Relaxed structures from a DFT study of the reaction SiH2Cl2(g) → SiHCl2* + H* (dissociative adsorption) at the two atoms of one dimer (bare Si and bare Si) on clean Si(001)-2×1, strained by +1.5% in its plane

They can include metastable forms and reference structures, such as a clean host or a free molecule. Learned potentials proposed many of the starting structures, and made any amorphous part.

A slab (Cl2H34Si113), relaxed in r2SCAN+rVV10 with the first 64 atoms held:
149
Lattice="15.6054 0 0 0 15.6054 0 0 0 25" pbc="T T F"
H 1.951 0.807 6
H 5.852 0.807 6
H 9.753 0.807 6
H 13.655 0.807 6
H 1.951 3.094 6
H 5.852 3.094 6
H 9.753 3.094 6
H 13.655 3.094 6
H 1.951 4.708 6
H 5.852 4.708 6
H 9.753 4.708 6
H 13.655 4.708 6
H 1.951 6.996 6
H 5.852 6.996 6
H 9.753 6.996 6
H 13.655 6.996 6
H 1.951 8.61 6
H 5.852 8.61 6
H 9.753 8.61 6
H 13.655 8.61 6
H 1.951 10.897 6
H 5.852 10.897 6
H 9.753 10.897 6
H 13.655 10.897 6
H 1.951 12.511 6
H 5.852 12.511 6
H 9.753 12.511 6
H 13.655 12.511 6
H 1.951 14.798 6
H 5.852 14.798 6
H 9.753 14.798 6
H 13.655 14.798 6
Si 1.951 1.951 6.955
Si 5.852 1.951 6.955
Si 9.753 1.951 6.955
Si 13.655 1.951 6.955
Si 1.951 5.852 6.955
Si 5.852 5.852 6.955
Si 9.753 5.852 6.955
Si 13.655 5.852 6.955
Si 1.951 9.753 6.955
Si 5.852 9.753 6.955
Si 9.753 9.753 6.955
Si 13.655 9.753 6.955
Si 1.951 13.655 6.955
Si 5.852 13.655 6.955
Si 9.753 13.655 6.955
Si 13.655 13.655 6.955
Si 0 1.951 8.3
Si 3.901 1.951 8.3
Si 7.803 1.951 8.3
Si 11.704 1.951 8.3
Si 0 5.852 8.3
Si 3.901 5.852 8.3
Si 7.803 5.852 8.3
Si 11.704 5.852 8.3
Si 0 9.753 8.3
Si 3.901 9.753 8.3
Si 7.803 9.753 8.3
Si 11.704 9.753 8.3
Si 0 13.655 8.3
Si 3.901 13.655 8.3
Si 7.803 13.655 8.3
Si 11.704 13.655 8.3
Si 3.967 0 9.64
Si 7.787 0 9.643
Si 11.767 0 9.638
Si 15.591 0 9.644
Si 3.918 3.901 9.645
Si 7.741 3.902 9.641
Si 11.717 3.901 9.644
Si 15.541 3.901 9.638
Si 3.965 7.803 9.64
Si 7.788 7.803 9.644
Si 11.768 7.803 9.637
Si 15.591 7.803 9.644
Si 3.918 11.704 9.645
Si 7.741 11.703 9.641
Si 11.717 11.704 9.644
Si 15.541 11.704 9.638
Si 1.986 0 10.879
Si 9.786 0 10.878
Si 1.916 3.901 10.878
Si 9.72 3.904 10.885
Si 1.984 7.803 10.88
Si 9.788 7.803 10.878
Si 1.916 11.705 10.878
Si 9.72 11.702 10.885
Si 5.881 0 11.091
Si 13.683 0 11.087
Si 5.825 3.902 11.092
Si 13.625 3.901 11.086
Si 5.879 7.803 11.09
Si 13.683 7.803 11.086
Si 5.825 11.703 11.092
Si 13.625 11.705 11.086
Si 9.755 1.949 12.188
Si 1.951 1.951 12.187
Si 1.947 5.851 12.187
Si 9.756 5.855 12.189
Si 1.947 9.755 12.187
Si 9.756 9.751 12.189
Si 1.951 13.654 12.186
Si 9.755 13.657 12.187
Si 13.655 1.95 12.484
Si 5.854 1.951 12.489
Si 5.853 5.855 12.491
Si 13.646 5.851 12.481
Si 5.853 9.751 12.49
Si 13.646 9.755 12.481
Si 5.854 13.654 12.49
Si 13.655 13.656 12.484
Si 3.785 1.849 13.716
Si 11.589 1.849 13.712
Si 0.116 2.051 13.714
Si 7.922 2.052 13.717
Si 0.106 5.743 13.706
Si 7.928 5.76 13.706
Si 3.782 5.952 13.715
Si 11.587 5.97 13.719
Si 11.587 9.636 13.719
Si 3.782 9.654 13.716
Si 7.928 9.845 13.706
Si 0.106 9.862 13.706
Si 0.116 13.553 13.713
Si 7.923 13.552 13.717
Si 3.785 13.757 13.715
Si 11.589 13.757 13.711
Si 0.998 0 14.441
Si 8.804 0 14.444
Si 2.9 3.9 14.443
Si 10.719 3.912 14.425
Si 0.971 7.803 14.421
Si 2.9 11.706 14.443
Si 10.718 11.694 14.424
Si 8.78 7.802 14.53
Si 3.228 0 15.13
Si 11.032 0 15.125
Si 0.67 3.901 15.127
Si 8.496 3.909 15.11
Si 3.19 7.803 15.104
Si 0.67 11.704 15.127
Si 8.496 11.696 15.111
Si 11.07 7.803 15.185
H 8.063 7.804 16.321
Cl 5.93 6.123 17.211
Cl 5.93 9.483 17.214
Si 7.034 7.803 17.441
H 7.725 7.802 18.739

A slab (Cl2H34Si113), relaxed in r2SCAN+rVV10 with the first 64 atoms held:
149
Lattice="15.6054 0 0 0 15.6054 0 0 0 25" pbc="T T F"
H 1.951 0.807 6
H 5.852 0.807 6
H 9.753 0.807 6
H 13.655 0.807 6
H 1.951 3.094 6
H 5.852 3.094 6
H 9.753 3.094 6
H 13.655 3.094 6
H 1.951 4.708 6
H 5.852 4.708 6
H 9.753 4.708 6
H 13.655 4.708 6
H 1.951 6.996 6
H 5.852 6.996 6
H 9.753 6.996 6
H 13.655 6.996 6
H 1.951 8.61 6
H 5.852 8.61 6
H 9.753 8.61 6
H 13.655 8.61 6
H 1.951 10.897 6
H 5.852 10.897 6
H 9.753 10.897 6
H 13.655 10.897 6
H 1.951 12.511 6
H 5.852 12.511 6
H 9.753 12.511 6
H 13.655 12.511 6
H 1.951 14.798 6
H 5.852 14.798 6
H 9.753 14.798 6
H 13.655 14.798 6
Si 1.951 1.951 6.955
Si 5.852 1.951 6.955
Si 9.753 1.951 6.955
Si 13.655 1.951 6.955
Si 1.951 5.852 6.955
Si 5.852 5.852 6.955
Si 9.753 5.852 6.955
Si 13.655 5.852 6.955
Si 1.951 9.753 6.955
Si 5.852 9.753 6.955
Si 9.753 9.753 6.955
Si 13.655 9.753 6.955
Si 1.951 13.655 6.955
Si 5.852 13.655 6.955
Si 9.753 13.655 6.955
Si 13.655 13.655 6.955
Si 0 1.951 8.3
Si 3.901 1.951 8.3
Si 7.803 1.951 8.3
Si 11.704 1.951 8.3
Si 0 5.852 8.3
Si 3.901 5.852 8.3
Si 7.803 5.852 8.3
Si 11.704 5.852 8.3
Si 0 9.753 8.3
Si 3.901 9.753 8.3
Si 7.803 9.753 8.3
Si 11.704 9.753 8.3
Si 0 13.655 8.3
Si 3.901 13.655 8.3
Si 7.803 13.655 8.3
Si 11.704 13.655 8.3
Si 3.964 0 9.636
Si 7.79 0 9.645
Si 11.766 0 9.639
Si 15.589 0 9.646
Si 3.923 3.901 9.645
Si 7.75 3.902 9.647
Si 11.721 3.898 9.642
Si 15.548 3.899 9.636
Si 3.96 7.803 9.637
Si 7.772 7.803 9.638
Si 11.747 7.803 9.644
Si 15.588 7.803 9.644
Si 3.923 11.704 9.645
Si 7.749 11.703 9.647
Si 11.722 11.707 9.641
Si 15.548 11.706 9.635
Si 1.985 0.002 10.878
Si 9.789 -0.001 10.883
Si 1.921 3.901 10.877
Si 9.735 3.89 10.895
Si 1.982 7.803 10.88
Si 9.759 7.802 10.886
Si 1.921 11.705 10.877
Si 9.735 11.714 10.894
Si 5.877 -0.001 11.083
Si 13.679 0.001 11.093
Si 5.83 3.906 11.095
Si 13.631 3.892 11.079
Si 5.867 7.803 11.089
Si 13.67 7.803 11.079
Si 5.83 11.699 11.096
Si 13.632 11.714 11.078
Si 9.757 1.94 12.2
Si 1.95 1.952 12.185
Si 1.948 5.85 12.184
Si 9.697 5.85 12.189
Si 1.947 9.756 12.185
Si 9.697 9.754 12.188
Si 1.948 13.655 12.183
Si 9.757 13.664 12.198
Si 5.844 1.946 12.48
Si 13.652 1.951 12.493
Si 13.675 5.847 12.464
Si 5.855 5.857 12.493
Si 5.857 9.748 12.495
Si 13.674 9.76 12.463
Si 5.847 13.659 12.482
Si 13.652 13.655 12.493
Si 3.782 1.849 13.714
Si 11.589 1.829 13.735
Si 7.907 2.033 13.71
Si 0.117 2.054 13.715
Si 0.121 5.745 13.714
Si 11.6 5.838 13.669
Si 7.918 5.853 13.727
Si 3.782 5.957 13.71
Si 3.782 9.646 13.709
Si 7.919 9.753 13.729
Si 11.599 9.767 13.669
Si 0.119 9.861 13.715
Si 0.118 13.552 13.714
Si 7.91 13.566 13.712
Si 3.78 13.76 13.711
Si 11.588 13.777 13.733
Si 0.997 0 14.44
Si 10.636 3.846 14.421
Si 2.905 3.904 14.438
Si 0.984 7.804 14.445
Si 10.563 7.803 14.424
Si 2.907 11.702 14.434
Si 10.635 11.759 14.419
Si 8.804 15.603 14.444
Si 8.35 7.803 15.035
Si 3.224 0.001 15.129
Si 0.675 3.9 15.134
Si 8.428 3.923 15.052
Si 3.213 7.802 15.125
Si 0.679 11.707 15.13
Si 8.43 11.679 15.063
Si 11.032 0 15.161
H 11.426 7.825 16.571
Cl 13.764 6.197 16.907
Cl 13.704 9.54 16.881
Si 12.676 7.853 17.386
H 12.397 7.86 18.83

A slab (Cl2H34Si113), relaxed in r2SCAN+rVV10 with the first 64 atoms held:
149
Lattice="15.6054 0 0 0 15.6054 0 0 0 25" pbc="T T F"
H 1.951 0.807 6
H 5.852 0.807 6
H 9.753 0.807 6
H 13.655 0.807 6
H 1.951 3.094 6
H 5.852 3.094 6
H 9.753 3.094 6
H 13.655 3.094 6
H 1.951 4.708 6
H 5.852 4.708 6
H 9.753 4.708 6
H 13.655 4.708 6
H 1.951 6.996 6
H 5.852 6.996 6
H 9.753 6.996 6
H 13.655 6.996 6
H 1.951 8.61 6
H 5.852 8.61 6
H 9.753 8.61 6
H 13.655 8.61 6
H 1.951 10.897 6
H 5.852 10.897 6
H 9.753 10.897 6
H 13.655 10.897 6
H 1.951 12.511 6
H 5.852 12.511 6
H 9.753 12.511 6
H 13.655 12.511 6
H 1.951 14.798 6
H 5.852 14.798 6
H 9.753 14.798 6
H 13.655 14.798 6
Si 1.951 1.951 6.955
Si 5.852 1.951 6.955
Si 9.753 1.951 6.955
Si 13.655 1.951 6.955
Si 1.951 5.852 6.955
Si 5.852 5.852 6.955
Si 9.753 5.852 6.955
Si 13.655 5.852 6.955
Si 1.951 9.753 6.955
Si 5.852 9.753 6.955
Si 9.753 9.753 6.955
Si 13.655 9.753 6.955
Si 1.951 13.655 6.955
Si 5.852 13.655 6.955
Si 9.753 13.655 6.955
Si 13.655 13.655 6.955
Si 0 1.951 8.3
Si 3.901 1.951 8.3
Si 7.803 1.951 8.3
Si 11.704 1.951 8.3
Si 0 5.852 8.3
Si 3.901 5.852 8.3
Si 7.803 5.852 8.3
Si 11.704 5.852 8.3
Si 0 9.753 8.3
Si 3.901 9.753 8.3
Si 7.803 9.753 8.3
Si 11.704 9.753 8.3
Si 0 13.655 8.3
Si 3.901 13.655 8.3
Si 7.803 13.655 8.3
Si 11.704 13.655 8.3
Si 3.964 0 9.637
Si 7.787 0 9.642
Si 11.768 0 9.639
Si 15.59 0 9.644
Si 3.915 3.902 9.645
Si 7.74 3.903 9.64
Si 11.719 3.902 9.645
Si 15.541 3.902 9.639
Si 3.966 7.803 9.637
Si 7.79 7.803 9.645
Si 11.77 7.803 9.639
Si 15.591 7.803 9.644
Si 3.915 11.703 9.645
Si 7.741 11.703 9.64
Si 11.72 11.704 9.645
Si 15.541 11.704 9.639
Si 1.985 0 10.879
Si 9.786 0 10.876
Si 1.914 3.902 10.881
Si 9.72 3.905 10.883
Si 1.987 7.803 10.877
Si 9.791 7.803 10.88
Si 1.915 11.703 10.881
Si 9.721 11.702 10.882
Si 5.877 0 11.085
Si 13.683 0 11.091
Si 5.824 3.903 11.09
Si 13.627 3.903 11.091
Si 5.879 7.803 11.086
Si 13.684 7.803 11.091
Si 5.823 11.703 11.089
Si 13.627 11.702 11.091
Si 1.95 1.95 12.188
Si 9.754 1.949 12.183
Si 1.951 5.854 12.187
Si 9.757 5.854 12.19
Si 1.952 9.751 12.188
Si 9.759 9.753 12.187
Si 1.95 13.655 12.187
Si 9.754 13.657 12.183
Si 5.848 1.949 12.483
Si 13.654 1.952 12.488
Si 5.852 5.856 12.488
Si 13.651 5.853 12.491
Si 5.852 9.75 12.486
Si 13.652 9.753 12.491
Si 5.848 13.656 12.484
Si 13.654 13.653 12.489
Si 3.782 1.845 13.716
Si 11.583 1.853 13.713
Si 7.917 2.05 13.704
Si 0.117 2.055 13.717
Si 0.118 5.75 13.717
Si 7.928 5.76 13.703
Si 3.784 5.959 13.716
Si 11.585 5.968 13.726
Si 3.785 9.646 13.717
Si 11.585 9.639 13.726
Si 7.93 9.844 13.697
Si 0.118 9.855 13.717
Si 0.118 13.549 13.715
Si 7.917 13.555 13.705
Si 3.781 13.761 13.714
Si 11.582 13.753 13.713
Si 0.998 -0.001 14.441
Si 8.799 -0.001 14.437
Si 2.905 3.902 14.438
Si 10.708 3.913 14.436
Si 1 7.802 14.449
Si 2.905 11.703 14.438
Si 10.707 11.694 14.438
Si 8.775 7.804 14.541
Si 3.226 0 15.138
Si 11.025 0.001 15.122
Si 0.678 3.902 15.134
Si 8.476 3.901 15.101
Si 3.234 7.803 15.146
Si 0.679 11.703 15.134
Si 8.474 11.7 15.1
Si 11.067 7.804 15.187
H 7.908 7.833 16.251
Si 8.017 7.832 17.776
Cl 8.951 6.122 18.306
H 6.65 7.874 18.319
Cl 9.054 9.481 18.308
